Relaxed structures from a DFT study of Sb on Se's site in free-standing monolayer InSe

They can include metastable forms and reference structures, such as a clean host or a free molecule. Learned potentials proposed many of the starting structures, and made any amorphous part.

A slab (In72SbSe71, net moment 1 μB), relaxed in r2SCAN+rVV10:
144
Lattice="24.0428 0 0 -12.0214 20.8217 0 0 0 21" pbc="T T F"
Se 0.054 2.336 7.582
Se 4.007 2.333 7.599
Se 8.026 2.313 7.57
Se 12.027 2.311 7.569
Se 16.027 2.307 7.568
Se 20.033 2.297 7.579
Se -1.988 5.77 7.614
Se 2.021 5.772 7.598
Se 6.03 5.794 7.559
Se 10.034 5.789 7.568
Se 14.038 5.786 7.576
Se 18.044 5.784 7.587
Se -4.001 9.243 7.6
Se 0.002 9.246 7.586
Se 4.013 9.264 7.568
Se 8.027 9.264 7.568
Se 12.036 9.261 7.577
Se 16.039 9.256 7.59
Se -6.012 12.722 7.599
Se -2.009 12.717 7.589
Se 1.997 12.718 7.582
Se 6.011 12.73 7.568
Se 10.027 12.733 7.575
Se 14.033 12.731 7.589
Se -8.021 16.204 7.6
Se -4.016 16.193 7.589
Se -0.011 16.188 7.581
Se 3.995 16.187 7.575
Se 8.008 16.195 7.568
Se 12.028 16.203 7.586
Se -10.023 19.684 7.61
Se -6.017 19.67 7.586
Se -2.012 19.662 7.582
Se 1.992 19.658 7.575
Se 5.995 19.655 7.57
Se 10.006 19.669 7.573
In -1.978 3.431 8.833
In 6.028 3.484 8.843
In 10.026 3.474 8.843
In 14.027 3.469 8.846
In 18.028 3.463 8.844
In 4.029 6.949 8.842
In 8.029 6.948 8.841
In 12.033 6.945 8.848
In 6.019 10.416 8.842
In 10.028 10.418 8.848
In 8.015 13.882 8.844
In 6 17.343 8.847
In 10.01 17.352 8.843
In 3.996 20.815 8.847
In 4.014 0.022 8.87
In 8.01 0.007 8.858
In 12.014 0 8.851
In 24.021 0.026 8.85
In -3.995 6.929 8.872
In 0.029 6.938 8.87
In 16.037 6.94 8.859
In -6.003 10.408 8.873
In -1.995 10.405 8.868
In 2.008 10.404 8.858
In 14.034 10.416 8.861
In -8.013 13.889 8.872
In -4.006 13.881 8.867
In -0.004 13.876 8.859
In 4.004 13.874 8.85
In 12.026 13.888 8.858
In 1.994 17.345 8.852
In -10.022 17.369 8.871
In -6.012 17.361 8.867
In -2.01 17.35 8.859
In 7.995 20.804 8.855
In 2.036 3.487 8.952
In 8.004 0.01 11.645
In 12.008 0 11.636
In 23.925 0.085 11.636
In 22.038 3.337 11.622
In 6.052 3.494 11.624
In 10.033 3.476 11.628
In 14.02 3.469 11.63
In 18 3.461 11.627
In 12.035 6.947 11.633
In 16.037 6.94 11.644
In 4.05 6.967 11.623
In 8.037 6.953 11.626
In 2.008 10.398 11.645
In 6.025 10.422 11.627
In 10.031 10.419 11.632
In 14.035 10.417 11.646
In -0.006 13.874 11.644
In 4.001 13.87 11.635
In 8.012 13.877 11.629
In 12.026 13.889 11.643
In -2.014 17.35 11.644
In 1.989 17.343 11.637
In 5.992 17.334 11.633
In 9.995 17.331 11.625
In 3.983 20.812 11.633
In 7.967 20.789 11.64
In 4.005 0.036 11.651
In 0.035 6.922 11.652
In 20.053 6.905 11.659
In -5.999 10.401 11.659
In -1.996 10.4 11.652
In -8.017 13.897 11.658
In -4.007 13.881 11.651
In -10.042 17.389 11.658
In -6.018 17.363 11.652
In 1.978 3.457 11.751
Se 4.088 2.337 12.925
Se 8.042 2.324 12.913
Se 12.025 2.313 12.911
Se 16.01 2.302 12.913
Se 19.984 2.286 12.907
Se -1.961 5.691 12.889
Se 2.068 5.845 12.925
Se 6.043 5.803 12.908
Se 10.035 5.79 12.905
Se 14.033 5.781 12.911
Se 18.035 5.765 12.92
Se -3.992 9.227 12.93
Se 0.003 9.241 12.926
Se 4.032 9.274 12.913
Se 8.028 9.266 12.904
Se 12.03 9.258 12.913
Se 16.034 9.251 12.926
Se -6.012 12.724 12.926
Se -2.007 12.716 12.924
Se 1.999 12.715 12.914
Se 6.013 12.728 12.91
Se 10.02 12.732 12.91
Se 14.025 12.73 12.925
Se -8.032 16.221 12.928
Se -4.016 16.196 12.925
Se -0.011 16.188 12.918
Se 3.991 16.182 12.911
Se 7.996 16.183 12.911
Se 12.007 16.206 12.918
Se 5.97 19.641 12.918
Se 9.968 19.629 12.911
Se -10.077 19.746 12.893
Se -6.022 19.675 12.925
Se -2.014 19.665 12.915
Se 1.984 19.657 12.911
Sb 0.034 2.337 13.441

A slab (In72SbSe71, charge +1, net moment 2 μB), relaxed in HSE06:
144
Lattice="24.2335 0 0 -12.1167 20.9868 0 0 0 21" pbc="T T F"
Se 4.066 2.337 7.825
Se 8.096 2.327 7.796
Se 12.124 2.326 7.79
Se 16.15 2.322 7.804
Se 6.074 5.838 7.791
Se 10.106 5.831 7.782
Se 14.138 5.828 7.788
Se 18.171 5.833 7.828
Se 2.04 5.851 7.814
Se -4.035 9.344 7.81
Se 0.004 9.337 7.822
Se 4.044 9.346 7.793
Se 8.084 9.334 7.781
Se 12.122 9.33 7.783
Se 16.16 9.333 7.794
Se -6.051 12.83 7.8
Se -2.017 12.827 7.814
Se 2.02 12.832 7.805
Se 6.058 12.834 7.788
Se 10.098 12.827 7.788
Se 14.143 12.827 7.795
Se -8.064 16.319 7.809
Se -4.037 16.325 7.815
Se 0.001 16.324 7.806
Se 4.039 16.326 7.811
Se 8.069 16.323 7.803
Se 12.119 16.318 7.821
Se -6.052 19.821 7.827
Se -2.015 19.818 7.807
Se 2.022 19.819 7.812
Se 6.055 19.818 7.826
Se 20.189 2.319 7.91
Se -10.089 19.822 7.943
Se 10.09 19.819 7.894
Se 0.051 2.351 7.965
Se -2.01 5.839 7.952
In 10.113 3.504 9.044
In 8.097 7.007 9.04
In 12.117 7.001 9.04
In 6.073 10.504 9.042
In 10.102 10.492 9.04
In 14.134 10.493 9.046
In 8.077 13.981 9.049
In 4.097 0.026 9.108
In 8.097 0.005 9.069
In 12.118 0.002 9.06
In 6.104 3.517 9.057
In 14.125 3.502 9.051
In 18.12 3.51 9.082
In 22.212 3.486 9.099
In 2.127 3.563 9.128
In 0.066 7.038 9.104
In 4.078 7.025 9.053
In 16.129 7.011 9.057
In 20.148 7.045 9.086
In -6.068 10.507 9.059
In -2.016 10.507 9.077
In 2.036 10.51 9.066
In -8.072 13.98 9.059
In -4.037 13.993 9.067
In 0.004 13.998 9.066
In 4.043 13.991 9.059
In 12.117 13.966 9.055
In 10.086 17.438 9.08
In 14.152 17.427 9.088
In -6.048 17.484 9.079
In -2.013 17.49 9.067
In 2.016 17.487 9.066
In 6.051 17.477 9.075
In 8.037 20.949 9.132
In 4.027 20.983 9.077
In 12.105 20.974 9.118
In 10.118 3.506 11.844
In 8.102 7.01 11.84
In 12.113 7.002 11.841
In 6.078 10.509 11.842
In 10.102 10.487 11.84
In 14.13 10.491 11.847
In 8.069 13.963 11.849
In 4.088 0.019 11.904
In 8.098 0.004 11.87
In 12.113 0.001 11.86
In 6.137 3.52 11.856
In 14.107 3.503 11.852
In 18.067 3.514 11.878
In 2.184 3.601 11.933
In 0.054 7.035 11.9
In 16.116 7.017 11.856
In 4.1 7.054 11.852
In 20.118 7.076 11.887
In -2.02 10.511 11.878
In 2.035 10.512 11.867
In 18.158 10.514 11.86
In -4.036 13.994 11.867
In 0.003 13.998 11.865
In 4.039 13.988 11.859
In 12.115 13.951 11.855
In 16.164 13.969 11.86
In 10.062 17.388 11.876
In 14.164 17.386 11.886
In -6.047 17.48 11.879
In -2.014 17.489 11.866
In 2.011 17.484 11.865
In 6.042 17.469 11.877
In 8.03 20.947 11.92
In 4.015 20.98 11.879
In 22.087 3.53 11.975
In 12.077 20.835 11.981
Se 8.124 2.336 13.121
Se 12.112 2.332 13.116
Se 16.096 2.325 13.141
Se 20.075 2.327 13.128
Se 6.091 5.85 13.107
Se 10.106 5.834 13.101
Se 14.119 5.832 13.11
Se 18.136 5.847 13.118
Se -2.055 5.906 13.068
Se 8.087 9.333 13.101
Se 12.116 9.327 13.102
Se 16.147 9.338 13.114
Se -4.057 9.379 13.145
Se 0.008 9.359 13.136
Se 4.067 9.367 13.118
Se -6.055 12.828 13.126
Se -2.016 12.837 13.125
Se 2.021 12.835 13.122
Se 6.057 12.822 13.115
Se 10.092 12.809 13.108
Se 14.14 12.813 13.113
Se -8.045 16.282 13.147
Se -4.028 16.32 13.126
Se -0.002 16.323 13.126
Se 4.024 16.313 13.124
Se 8.043 16.274 13.138
Se 12.112 16.28 13.124
Se -10.049 19.745 13.092
Se -6.031 19.812 13.138
Se -2.012 19.818 13.124
Se 2.003 19.813 13.124
Sb 0.057 2.349 13.219
Se 4.158 2.348 13.156
Se 2.098 5.932 13.161
Se 10.03 19.707 13.152
Se 6.016 19.795 13.156

A slab (In72SbSe71, charge +1), relaxed in HSE06:
144
Lattice="24.2335 0 0 -12.1167 20.9868 0 0 0 21" pbc="T T F"
Se -0.084 2.4 7.519
Se -10.011 19.789 7.498
Se 4.043 2.309 7.586
Se 8.073 2.321 7.611
Se 12.099 2.326 7.613
Se 16.121 2.331 7.602
Se -2.05 5.83 7.634
Se 1.992 5.817 7.637
Se 6.031 5.822 7.637
Se 10.065 5.829 7.625
Se 14.101 5.84 7.605
Se 18.138 5.875 7.575
Se -4.042 9.344 7.611
Se 0.003 9.323 7.629
Se 12.089 9.334 7.62
Se 16.133 9.356 7.597
Se -6.043 12.829 7.601
Se -1.992 12.818 7.629
Se 10.084 12.821 7.642
Se 14.127 12.836 7.61
Se -8.038 16.307 7.584
Se -3.993 16.307 7.61
Se 0.042 16.316 7.638
Se 8.06 16.311 7.638
Se 12.143 16.307 7.584
Se -5.997 19.796 7.579
Se -1.974 19.808 7.618
Se 10.084 19.879 7.611
Se 20.173 2.379 7.652
Se 4.028 9.297 7.67
Se 8.053 9.32 7.651
Se 2.042 12.818 7.65
Se 6.059 12.811 7.67
Se 4.069 16.328 7.657
Se 2.06 19.823 7.651
Se 6.098 19.849 7.673
In 0.097 0.051 8.633
In 10.116 17.52 8.709
In 1.98 3.45 8.781
In 18.107 3.557 8.834
In 16.117 7.023 8.846
In -10.051 17.483 8.807
In -6.013 17.472 8.846
In -8.014 20.958 8.818
In 12.143 0.004 8.884
In 16.171 0.03 8.909
In 20.193 0.075 8.924
In 6.055 3.482 8.864
In 10.085 3.493 8.872
In 14.107 3.509 8.861
In -0.033 6.998 8.882
In 4.011 6.96 8.912
In 8.052 6.981 8.896
In 12.087 6.997 8.871
In 20.156 7.014 8.859
In -2.018 10.488 8.883
In 2.011 10.485 8.905
In 6.04 10.471 8.922
In 10.077 10.478 8.894
In 14.115 10.497 8.863
In 18.164 10.499 8.858
In -8.062 13.979 8.851
In -4.018 13.978 8.869
In 0.019 13.986 8.895
In 4.043 13.994 8.914
In 8.075 13.972 8.91
In 12.114 13.975 8.872
In -1.984 17.48 8.879
In 2.041 17.493 8.906
In 6.062 17.514 8.91
In -3.996 20.974 8.858
In 22.177 3.535 8.954
In 0.421 0.092 11.393
In 10.148 17.154 11.5
In 1.943 3.227 11.586
In 18.019 3.62 11.621
In 16.091 7.049 11.646
In -8.055 13.976 11.649
In -10.031 17.458 11.605
In -6.002 17.457 11.647
In -7.947 20.924 11.623
In 12.162 0.004 11.686
In 16.213 0.04 11.714
In 20.249 0.241 11.721
In 6.049 3.466 11.664
In 10.076 3.491 11.672
In 14.082 3.514 11.661
In 3.964 6.878 11.715
In -0.047 6.961 11.677
In 8.038 6.971 11.697
In 12.075 6.997 11.671
In 20.126 7.034 11.657
In 6.022 10.44 11.723
In -2.016 10.475 11.685
In 2.009 10.471 11.703
In 10.072 10.47 11.695
In 14.108 10.499 11.663
In 18.158 10.507 11.658
In 8.069 13.946 11.716
In -4.013 13.971 11.669
In 0.023 13.982 11.695
In 4.047 14 11.713
In 12.128 13.95 11.679
In -1.976 17.477 11.679
In 2.057 17.497 11.706
In 6.097 17.54 11.705
In -3.973 20.969 11.658
In 22.159 3.531 11.776
Se 4.025 2.253 12.89
Se 8.064 2.306 12.922
Se 12.091 2.335 12.936
Se 16.096 2.376 12.938
Se 19.993 2.526 12.94
Se 1.895 5.581 12.871
Se 10.068 5.818 12.935
Se 14.101 5.847 12.913
Se -2.098 5.899 12.944
Se 18.094 5.91 12.922
Se -0.003 9.288 12.946
Se 12.102 9.328 12.935
Se -4.066 9.353 12.926
Se 16.126 9.365 12.919
Se -6.051 12.831 12.922
Se -2.001 12.809 12.936
Se 14.146 12.837 12.926
Se -8.047 16.31 12.895
Se -4.002 16.303 12.923
Se 0.039 16.317 12.948
Se 12.158 16.346 12.917
Se 8.144 16.352 12.948
Se -9.983 19.772 12.872
Se -5.975 19.779 12.917
Se -1.969 19.809 12.932
Se 2.078 19.835 12.947
Se 6.188 19.88 12.946
Se 6.022 5.775 12.951
Se 3.994 9.237 12.952
Se 8.06 9.302 12.962
Se 2.037 12.811 12.958
Se 6.054 12.801 12.968
Se 10.107 12.816 12.954
Se 4.097 16.346 12.96
Se 10.47 20.703 13.021
Sb -0.366 2.039 13.502

A slab (In72SbSe71, net moment 1 μB), relaxed in HSE06:
144
Lattice="24.2335 0 0 -12.1167 20.9868 0 0 0 21" pbc="T T F"
Se 8.088 2.331 7.58
Se 12.121 2.329 7.578
Se 16.153 2.325 7.578
Se 20.189 2.315 7.587
Se 0.055 2.354 7.587
Se 4.038 2.35 7.612
Se -2.005 5.816 7.627
Se 2.036 5.818 7.613
Se 6.076 5.839 7.572
Se 10.112 5.835 7.578
Se 14.149 5.832 7.587
Se 18.186 5.83 7.599
Se -4.034 9.315 7.616
Se 0.001 9.318 7.6
Se 4.044 9.336 7.581
Se 8.09 9.337 7.578
Se 12.131 9.335 7.588
Se 16.166 9.33 7.603
Se -6.061 12.823 7.614
Se -2.027 12.816 7.603
Se 2.011 12.818 7.593
Se 6.058 12.83 7.578
Se 10.106 12.834 7.586
Se 14.144 12.832 7.602
Se -8.086 16.332 7.614
Se -4.05 16.32 7.602
Se -0.013 16.315 7.591
Se 4.026 16.315 7.583
Se 8.071 16.323 7.577
Se 12.123 16.331 7.597
Se -10.105 19.84 7.622
Se -6.066 19.825 7.598
Se -2.03 19.817 7.592
Se 2.006 19.813 7.583
Se 6.041 19.81 7.577
Se 10.084 19.823 7.581
In 8.072 0.006 8.846
In 12.108 -0.001 8.837
In 24.209 0.028 8.834
In -1.995 3.455 8.811
In 6.076 3.511 8.833
In 10.105 3.502 8.831
In 14.137 3.496 8.833
In 18.169 3.49 8.833
In 4.061 7.004 8.833
In 8.092 7.003 8.83
In 12.127 7 8.837
In 16.162 6.995 8.85
In 2.023 10.486 8.849
In 6.066 10.498 8.831
In 10.107 10.5 8.837
In -0.005 13.985 8.849
In 4.035 13.984 8.838
In 8.077 13.992 8.832
In 12.12 13.998 8.848
In -2.027 17.487 8.848
In 2.008 17.482 8.839
In 6.046 17.479 8.833
In 10.089 17.488 8.831
In 4.026 20.979 8.833
In 8.056 20.968 8.839
In 4.045 0.021 8.86
In 2.05 3.513 8.942
In -4.029 6.983 8.866
In 0.027 6.992 8.862
In -6.052 10.49 8.866
In -2.013 10.487 8.861
In 14.144 10.498 8.852
In -8.078 13.999 8.865
In -4.039 13.991 8.859
In -10.104 17.506 8.863
In -6.061 17.498 8.858
In 8.069 0.009 11.646
In 12.103 -0.001 11.635
In 24.113 0.083 11.633
In 22.196 3.367 11.616
In 6.101 3.521 11.627
In 10.112 3.503 11.629
In 14.13 3.496 11.631
In 18.141 3.488 11.629
In 4.082 7.022 11.628
In 8.1 7.009 11.628
In 12.129 7.002 11.635
In 16.162 6.996 11.648
In 2.023 10.481 11.649
In 6.072 10.504 11.629
In 10.11 10.502 11.634
In -0.007 13.983 11.647
In 4.032 13.98 11.636
In 8.075 13.988 11.63
In 12.12 14 11.647
In -2.03 17.487 11.646
In 2.004 17.48 11.637
In 6.038 17.471 11.632
In 10.074 17.471 11.627
In 4.014 20.976 11.632
In 8.029 20.953 11.638
In 4.037 0.036 11.654
In 0.035 6.976 11.657
In 20.21 6.96 11.666
In -6.048 10.484 11.665
In -2.012 10.481 11.658
In 14.145 10.499 11.65
In -8.082 14.006 11.664
In -4.04 13.991 11.657
In -6.066 17.5 11.656
In 14.111 17.528 11.663
In 2.005 3.487 11.756
Se 8.107 2.341 12.893
Se 12.12 2.33 12.889
Se 16.135 2.319 12.891
Se 20.14 2.301 12.885
Se 4.123 2.354 12.908
Se -1.977 5.732 12.869
Se 6.092 5.849 12.889
Se 10.113 5.835 12.884
Se 14.142 5.826 12.891
Se 18.176 5.81 12.902
Se 2.084 5.891 12.908
Se -4.026 9.3 12.913
Se 0.004 9.313 12.908
Se 4.063 9.348 12.894
Se 8.091 9.339 12.884
Se 12.124 9.332 12.894
Se 16.159 9.324 12.908
Se -6.061 12.825 12.91
Se -2.023 12.817 12.907
Se 2.015 12.817 12.895
Se 6.06 12.829 12.89
Se 10.098 12.833 12.89
Se 14.134 12.831 12.908
Se -4.048 16.325 12.906
Se -0.011 16.317 12.897
Se 4.022 16.311 12.889
Se 8.059 16.312 12.889
Se 12.1 16.335 12.899
Se -8.097 16.35 12.91
Se -6.069 19.831 12.905
Se -2.029 19.821 12.894
Se 2 19.812 12.889
Se 6.017 19.796 12.893
Se 10.045 19.789 12.888
Se -10.159 19.906 12.871
Sb 0.041 2.363 13.428

A slab (In72SbSe71, charge -1), relaxed in r2SCAN+rVV10:
144
Lattice="24.0428 0 0 -12.0214 20.8217 0 0 0 21" pbc="T T F"
Se 8.004 2.311 7.541
Se 12.022 2.311 7.524
Se 16.04 2.312 7.537
Se 6 5.776 7.546
Se 10.014 5.78 7.52
Se 14.03 5.78 7.519
Se 18.045 5.776 7.548
Se -4 9.244 7.539
Se 4.001 9.244 7.539
Se 8.01 9.25 7.519
Se 12.022 9.253 7.509
Se 16.034 9.25 7.518
Se -6.008 12.724 7.523
Se -2.003 12.716 7.534
Se 2.003 12.715 7.534
Se 6.01 12.724 7.521
Se 10.019 12.729 7.519
Se 14.026 12.729 7.519
Se -8.018 16.204 7.54
Se -4.014 16.199 7.537
Se 0 16.194 7.53
Se 4.014 16.198 7.534
Se 8.019 16.204 7.536
Se 12.023 16.207 7.545
Se -2.011 19.668 7.536
Se 2.011 19.667 7.534
Se 3.968 2.322 7.629
Se 20.077 2.323 7.621
Se -1.991 5.744 7.622
Se 1.992 5.744 7.625
Se 0.001 9.227 7.571
Se -10.043 19.694 7.626
Se -6.033 19.677 7.569
Se 6.034 19.677 7.57
Se 10.045 19.693 7.627
Se 0 2.315 7.74
In 8.005 0.002 8.823
In 12.022 -0.001 8.803
In 16.036 0.003 8.821
In 6.001 3.465 8.84
In 10.014 3.466 8.8
In 14.03 3.466 8.798
In 18.044 3.463 8.835
In -3.996 6.933 8.837
In 3.999 6.933 8.838
In 8.007 6.936 8.801
In 12.022 6.938 8.786
In 16.036 6.936 8.801
In -6.006 10.408 8.798
In -2.002 10.401 8.822
In 2.003 10.402 8.822
In 6.007 10.408 8.797
In 10.017 10.411 8.784
In 14.028 10.411 8.785
In -8.013 13.885 8.799
In -4.007 13.88 8.803
In 0.001 13.877 8.804
In 4.008 13.88 8.801
In 8.014 13.886 8.796
In 12.023 13.889 8.8
In -10.019 17.36 8.838
In -6.018 17.358 8.824
In -2.006 17.352 8.805
In 2.006 17.352 8.804
In 6.018 17.355 8.821
In 10.019 17.358 8.837
In 3.992 0.007 8.892
In 20.051 0.011 8.889
In -0.001 6.92 8.888
In 2.008 3.473 9.035
In 22.033 3.473 9.031
In 12.021 20.817 9.032
In 8.019 0.001 11.609
In 12.022 -0.001 11.587
In 16.024 0.001 11.606
In 6.031 3.47 11.621
In 10.025 3.469 11.584
In 14.019 3.469 11.582
In 18.012 3.466 11.616
In 8.015 6.94 11.585
In 12.022 6.941 11.57
In 16.029 6.94 11.585
In -4.015 6.956 11.618
In 4.017 6.957 11.619
In -6.014 10.414 11.582
In -2.008 10.413 11.608
In 2.009 10.413 11.608
In 6.015 10.415 11.581
In 10.02 10.409 11.568
In 14.024 10.408 11.569
In -8.01 13.874 11.583
In -4.007 13.88 11.588
In 0 13.881 11.589
In 4.007 13.88 11.586
In 8.011 13.875 11.58
In 12.022 13.881 11.584
In -10.009 17.335 11.619
In -6.012 17.345 11.609
In 2.003 17.35 11.588
In 6.012 17.345 11.607
In 10.006 17.335 11.618
In -2.002 17.35 11.59
In 4.006 -0.001 11.678
In 20.041 0.001 11.676
In 0.001 6.935 11.675
In -0.001 0.082 11.834
In -1.927 3.424 11.835
In 1.927 3.428 11.838
Se 12.022 9.253 12.846
Se 4.102 2.309 12.942
Se 8.054 2.313 12.883
Se 12.023 2.312 12.862
Se 15.99 2.312 12.882
Se 19.941 2.309 12.942
Se 6.034 5.797 12.884
Se 10.028 5.788 12.853
Se 14.017 5.787 12.853
Se 18.01 5.794 12.879
Se -2.047 5.865 12.942
Se 2.049 5.869 12.945
Se -4.027 9.286 12.882
Se 0 9.292 12.894
Se 4.029 9.287 12.882
Se 8.024 9.259 12.852
Se 16.02 9.258 12.854
Se -6.01 12.723 12.861
Se -2.003 12.737 12.869
Se 2.005 12.737 12.869
Se 6.011 12.724 12.859
Se 10.017 12.713 12.85
Se 14.026 12.712 12.852
Se -7.996 16.158 12.882
Se -3.996 16.186 12.869
Se 0.001 16.194 12.863
Se 3.997 16.187 12.867
Se 7.996 16.158 12.882
Se 12.02 16.167 12.883
Se -9.969 19.582 12.945
Se -5.976 19.644 12.899
Se 5.977 19.645 12.893
Se 9.967 19.581 12.945
Se -1.991 19.658 12.869
Se 1.993 19.658 12.868
Sb 0 2.308 13.491

A slab (In72SbSe71, charge -1), relaxed in HSE06:
144
Lattice="24.2335 0 0 -12.1167 20.9868 0 0 0 21" pbc="T T F"
Se 12.117 2.329 7.543
Se 10.094 5.828 7.54
Se 14.14 5.828 7.541
Se 8.075 9.325 7.54
Se 12.117 9.327 7.534
Se 16.159 9.325 7.541
Se -6.056 12.826 7.543
Se 6.056 12.826 7.544
Se 10.098 12.829 7.541
Se 14.136 12.829 7.54
Se 4.004 2.34 7.628
Se 8.07 2.33 7.555
Se 16.164 2.33 7.556
Se 20.23 2.341 7.629
Se -2.01 5.794 7.629
Se 2.009 5.795 7.628
Se 6.049 5.824 7.559
Se 18.185 5.824 7.561
Se -4.033 9.321 7.557
Se 0 9.307 7.583
Se 4.033 9.321 7.556
Se -2.018 12.819 7.558
Se 2.018 12.819 7.558
Se -8.08 16.33 7.555
Se -4.043 16.326 7.557
Se 0 16.323 7.555
Se 4.043 16.326 7.558
Se 8.08 16.33 7.554
Se 12.117 16.333 7.558
Se -10.122 19.846 7.626
Se -6.076 19.83 7.579
Se -2.025 19.822 7.557
Se 2.025 19.822 7.557
Se 6.076 19.831 7.582
Se 10.122 19.846 7.626
Se 0 2.333 7.731
In 8.069 0.003 8.817
In 12.117 0.001 8.803
In 16.164 0.003 8.818
In 6.047 3.493 8.826
In 10.093 3.494 8.796
In 14.14 3.495 8.796
In 18.187 3.492 8.827
In -4.029 6.988 8.828
In 4.029 6.988 8.826
In 8.069 6.99 8.797
In 12.117 6.993 8.788
In 16.164 6.991 8.799
In -6.054 10.491 8.797
In -2.018 10.484 8.819
In 2.018 10.484 8.819
In 6.054 10.491 8.796
In 10.096 10.494 8.788
In 14.138 10.494 8.788
In -8.077 13.996 8.796
In -4.04 13.99 8.804
In 0 13.988 8.808
In 4.04 13.99 8.804
In 8.077 13.996 8.796
In 12.117 14.001 8.797
In -10.099 17.501 8.825
In -6.066 17.495 8.817
In -2.022 17.49 8.807
In 2.021 17.49 8.808
In 6.065 17.494 8.818
In 10.099 17.501 8.824
In 4.024 0.007 8.871
In 20.21 0.009 8.872
In 0 6.978 8.872
In -0.001 -0.002 9.007
In -2.021 3.499 9.012
In 2.021 3.499 9.01
In 8.081 0.001 11.616
In 12.117 -0.001 11.602
In 16.152 0.001 11.617
In 6.074 3.494 11.621
In 10.104 3.496 11.593
In 14.13 3.496 11.594
In 18.159 3.493 11.622
In -4.043 7.01 11.623
In 4.044 7.011 11.621
In 8.077 6.995 11.595
In 12.117 6.996 11.586
In 16.157 6.995 11.597
In -6.061 10.499 11.594
In -2.022 10.495 11.618
In 2.022 10.495 11.618
In 6.06 10.5 11.594
In 10.098 10.493 11.585
In 14.135 10.493 11.586
In -8.073 13.986 11.593
In -4.039 13.991 11.602
In 0 13.992 11.607
In 4.039 13.991 11.603
In 8.074 13.987 11.593
In 12.117 13.993 11.595
In -10.087 17.478 11.62
In -6.058 17.485 11.616
In -2.018 17.488 11.606
In 2.019 17.488 11.606
In 6.058 17.485 11.618
In 10.086 17.478 11.619
In 4.038 0 11.671
In 20.197 0.002 11.673
In 0 6.993 11.673
In 0 0.086 11.826
In -1.947 3.456 11.831
In 1.946 3.456 11.829
Se 10.104 5.832 12.843
Se 14.129 5.832 12.844
Se 8.084 9.332 12.843
Se 12.117 9.327 12.84
Se 16.149 9.332 12.844
Se 10.096 12.818 12.843
Se 14.137 12.818 12.843
Se 4.128 2.325 12.919
Se 8.113 2.332 12.866
Se 12.117 2.332 12.852
Se 16.121 2.332 12.868
Se 20.105 2.325 12.923
Se 6.076 5.84 12.865
Se 18.158 5.839 12.865
Se -2.058 5.91 12.923
Se 2.059 5.91 12.921
Se -4.057 9.357 12.868
Se 0 9.362 12.882
Se 4.057 9.357 12.867
Se -6.059 12.825 12.853
Se -2.021 12.836 12.862
Se 2.021 12.836 12.862
Se 6.059 12.825 12.853
Se -8.062 16.293 12.866
Se -4.031 16.317 12.86
Se 0 16.323 12.86
Se 4.031 16.317 12.861
Se 8.062 16.293 12.867
Se 12.116 16.304 12.864
Se -10.048 19.748 12.918
Se 10.049 19.747 12.918
Se -6.028 19.803 12.882
Se -2.01 19.816 12.86
Se 2.01 19.816 12.861
Se 6.028 19.803 12.882
Sb 0 2.331 13.466
